Relaxed structures from a DFT study of a free-standing 1.23 nm diameter [100] nanowire of Ir (Fm-3m); 32 atoms per repeat

They can include metastable forms, forms that only their symmetry keeps from distorting, and reference structures, such as a clean host or a free molecule. Many lattices were held, and may come from another functional.

A wire (32 Ir atoms), relaxed in PBEsol:
32
Lattice="3.8524 0 0 0 22.2 0 0 -11.1 19.2258" pbc="T F F"
Ir 0 4.236 4.366
Ir 0 6.864 4.366
Ir 1.926 5.55 5.491
Ir 1.926 2.915 5.658
Ir 1.926 8.185 5.658
Ir 0 4.227 6.926
Ir 0 6.873 6.926
Ir 0 1.595 6.978
Ir 0 9.505 6.978
Ir 1.926 0.303 8.299
Ir 1.926 2.863 8.29
Ir 1.926 5.55 8.283
Ir 1.926 8.237 8.29
Ir 1.926 10.797 8.299
Ir 0 1.428 9.613
Ir 0 4.22 9.613
Ir 0 6.88 9.613
Ir 0 9.672 9.613
Ir 1.926 0.303 10.927
Ir 1.926 2.863 10.936
Ir 1.926 5.55 10.942
Ir 1.926 8.237 10.936
Ir 1.926 10.797 10.927
Ir 0 1.595 12.248
Ir 0 9.505 12.248
Ir 0 4.227 12.3
Ir 0 6.873 12.3
Ir 1.926 2.915 13.567
Ir 1.926 8.185 13.567
Ir 1.926 5.55 13.735
Ir 0 4.236 14.86
Ir 0 6.864 14.86

A wire (32 Ir atoms), relaxed in r2SCAN:
32
Lattice="3.8524 0 0 0 22.2 0 0 -11.1 19.2258" pbc="T F F"
Ir 0 4.23 4.334
Ir 0 6.87 4.334
Ir 1.926 5.55 5.462
Ir 1.926 2.894 5.637
Ir 1.926 8.206 5.637
Ir 0 4.22 6.904
Ir 0 6.88 6.904
Ir 0 1.574 6.957
Ir 0 9.526 6.957
Ir 1.926 0.271 8.293
Ir 1.926 2.841 8.283
Ir 1.926 5.55 8.277
Ir 1.926 8.259 8.283
Ir 1.926 10.829 8.293
Ir 0 1.399 9.613
Ir 0 4.214 9.613
Ir 0 6.886 9.613
Ir 0 9.701 9.613
Ir 1.926 0.271 10.932
Ir 1.926 2.841 10.943
Ir 1.926 5.55 10.949
Ir 1.926 8.259 10.943
Ir 1.926 10.829 10.932
Ir 0 1.574 12.268
Ir 0 4.22 12.322
Ir 0 6.88 12.322
Ir 0 9.526 12.268
Ir 1.926 2.894 13.589
Ir 1.926 8.206 13.589
Ir 1.926 5.55 13.764
Ir 0 4.23 14.892
Ir 0 6.87 14.892
